Computed properties of YHCl2 (P63/mmc)

This crystal was built from LaHCl2 (P63/mmc; itself a constructed crystal) by replacing La by Y.

Method
The geometry is from rVV10 (our DFT code, 420 eV cutoff) under symmetry constraints. Single-point runs followed with TM (VASP). Values from the hybrid HSE06+D3(BJ) (our DFT code) and r2SCAN+D3(BJ) (our DFT code) follow a separate relaxation.

Computing times, on virtual CPUs of a shared AMD EPYC server
Method | k-points | One run
rVV10 (our DFT code) | 10×10×3 | 13 s on 1 CPU
r2SCAN+D3(BJ) (our DFT code) | 10×10×3 | 11 s on 1 CPU
TM (VASP) | 10×10×3 | not given
PBEsol0 (VASP) | 6×6×2 | not given
HSE06+D3(BJ) (our DFT code) | 10×10×3 | 63 s on 4 CPUs
RPA@r2SCAN (VASP) | n/a | not given
One run is the wall time to compute the 8-atom cell from scratch, at fixed geometry with those k-points, plus any analysis of its bands, orbitals and charges, which differs between methods. The RPA's time for a cell covers about twenty starts of its program, on the primitive cell and several k-meshes, which count as one run.

HSE06+D3(BJ) (our DFT code): In tests on layered crystals, this functional made a layer's own lattice about 1% too small, and put the layers about 3% too close. TM is Tao and Mo's meta-GGA, which comes from an expansion of the density matrix. TM typically makes a semiconductor's gap 1.0 eV too narrow. The geometry comes from the rVV10 functional, which tends to make lattice constants too large, by up to about 3%.

Structure
The crystal is hexagonal (P63/mmc). Its primitive cell in fractional coordinates:
a, b, c = 3.761, 3.761, 12.861 Å; α, β, γ = 90°, 90°, 120°
H 0.3333 0.6667 0.25
H 0.6667 0.3333 0.75
Cl 0.3333 0.6667 0.6123
Cl 0.6667 0.3333 0.3877
Cl 0.6667 0.3333 0.1123
Cl 0.3333 0.6667 0.8877
Y 0 0 0.25
Y 0 0 0.75

Properties
Property | rVV10 | HSE06+D3(BJ) | r2SCAN+D3(BJ) | TM
Band gap (eV) | 4.02 | 5.34 | 4.70 | 4.24
Formation energy (eV/atom) | −1.968 | −2.070 | −2.119 | n/a
Volume per atom (Å³) | 19.69 | 18.80 | 19.54 | n/a
Bulk modulus (GPa) | 33 | n/a | 31 | n/a
Harmonic-mean electron mass (m_e) | 0.791 | n/a | 1.575 | 0.901
Harmonic-mean hole mass (m_e) | 1.52 | n/a | 2.03 | 1.54
Shear modulus (GPa) | 20 | n/a | 19 | n/a
Highest TO phonon at Γ (cm⁻¹) | 1216 | 1289 | 1251 | n/a

In rVV10 the gap is direct; the valence edge is mainly Cl p and H s; the conduction edge is mainly Y d.

Stability
At 0 K, rVV10 finds no imaginary vibration at the zone centre. The RPA's numerical error is about 5 meV per atom in a crystal with a clear gap and 15 in one without, or at times three times that, so it doesn't resolve smaller differences. In RPA@r2SCAN (VASP), at the rVV10 geometry and so with some strain energy, this crystal's formation energy from the elements is −2.019 eV/atom.